Relaxed structures from a DFT study of the aqueous cleavage of the Si-O bond of Si(OH)2-O in the ring Si(OH)2O(SiH2O)2 (a cluster model of strained SiO2) by HF with H3O⁺; 3 further explicit waters, its parts already together

They can include metastable forms and fragments. Learned potentials proposed many of the starting structures.

The reactants' complex (1 F, 16 H, 9 O and 3 Si atoms, charge +1, singlet), relaxed in B3LYP-D4 in a continuum of water:
29
pbc="F F F"
O 1.422 0.57 -0.984
Si 1.407 -0.448 0.307
O 1.192 0.438 1.631
O 0.198 -1.559 0.111
Si 0.212 -3.222 -0.03
O 1.781 -3.687 0.147
Si 3.203 -2.882 0.381
O 2.804 -1.275 0.398
F -1.243 1.283 2.147
O -0.768 3.567 0.924
O -2.229 -0.144 0.538
O -0.329 2.542 -1.314
O -2.596 1.25 -1.698
H -1.194 2.075 -1.537
H 0.296 0.785 1.883
H -0.612 -3.794 1.049
H -0.274 -3.591 -1.371
H 4.118 -3.144 -0.743
H 3.782 -3.259 1.682
H 1.651 0.221 -1.862
H -1.812 0.559 1.313
H -0.953 2.771 1.487
H 0.009 3.997 1.314
H -1.5 -0.769 0.317
H -2.421 0.369 -0.302
H -0.472 3.006 -0.374
H 0.362 1.824 -1.199
H -2.65 0.702 -2.5
H -3.385 1.818 -1.715

The products' complex (1 F, 16 H, 9 O and 3 Si atoms, charge +1, singlet), relaxed in B3LYP-D4 in a continuum of water:
29
pbc="F F F"
O 2.551 -0.84 0.736
Si 2.383 0.032 -0.645
O 1.48 -0.771 -1.695
O 1.876 1.517 -0.292
Si 1.158 2.952 -0.638
O -0.234 2.689 -1.452
Si -1.784 2.145 -1.426
O -1.935 0.83 -0.447
F 3.836 0.167 -1.314
O -1.017 -1.531 -1.271
O 0.37 -1.422 2.159
O -1.021 -3.232 0.882
O -0.878 0.745 2.052
H 3.2 -0.552 1.4
H 0.538 -1.059 -1.524
H 0.884 3.623 0.647
H 2.052 3.74 -1.507
H -2.65 3.192 -0.851
H -2.147 1.801 -2.816
H -1.638 -0.063 -0.782
H -1.445 -1.915 -2.052
H -1.08 -2.21 -0.556
H -0.182 -0.523 2.128
H -0.164 -2.146 1.695
H 1.205 -1.271 1.629
H -0.572 -4.087 0.772
H -1.881 -3.439 1.284
H -1.325 0.813 1.169
H -1.582 0.815 2.716

An intermediate (1 F, 16 H, 9 O and 3 Si atoms, charge +1, singlet), relaxed in B3LYP-D4 in a continuum of water:
29
pbc="F F F"
O 1.633 -0.573 -0.39
Si 1.192 -0.177 1.209
O 0.166 -1.149 2.122
O 1.835 1.192 1.893
Si 1.622 2.806 1.997
O 0.111 3.135 1.415
Si -0.982 2.077 0.774
O -0.225 0.645 0.513
F 2.541 -1.099 1.744
O -1.834 -0.897 -0.819
O 0.935 0.36 -2.544
O -1.755 -2.69 0.939
O -0.88 -1.396 -3.235
H 1.231 -0.019 -1.567
H 0.653 -1.772 2.683
H 1.704 3.229 3.409
H 2.622 3.511 1.17
H -2.099 1.913 1.73
H -1.472 2.603 -0.517
H 2.449 -1.089 -0.475
H -1.888 -1.716 -0.174
H -1.149 -0.281 -0.383
H -1.496 -1.175 -1.723
H 0.508 1.228 -2.428
H 0.238 -0.276 -2.906
H -1.098 -2.182 1.48
H -2.56 -2.74 1.479
H -0.516 -2.277 -3.43
H -1.488 -1.191 -3.966

An intermediate (1 F, 16 H, 9 O and 3 Si atoms, charge +1, singlet), relaxed in B3LYP-D4 in a continuum of water:
29
pbc="F F F"
O 1.727 0.215 0.976
Si 1.831 0.084 -0.688
O 1.174 -1.208 -1.468
O 2.153 1.459 -1.512
Si 1.601 2.914 -2.014
O 0.194 3.205 -1.198
Si -0.73 2.21 -0.275
O -0.128 0.674 -0.596
F 3.403 -0.477 -0.687
O -1.929 -1.196 -0.612
O -0.197 -0.946 2.281
O -0.503 -3.093 0.816
O -2.409 0.191 1.717
H 2.561 0.039 1.442
H 1.808 -1.904 -1.695
H 2.581 3.959 -1.666
H 1.33 2.874 -3.464
H -0.54 2.557 1.142
H -2.137 2.248 -0.704
H -0.798 -0.09 -0.664
H -2.313 -1.448 -1.466
H -1.511 -2.005 -0.239
H -1.09 -0.45 2.124
H -0.283 -1.828 1.79
H 0.539 -0.435 1.804
H -0.882 -3.887 1.227
H 0.316 -3.385 0.383
H -2.628 -0.319 0.908
H -3.139 0.042 2.339
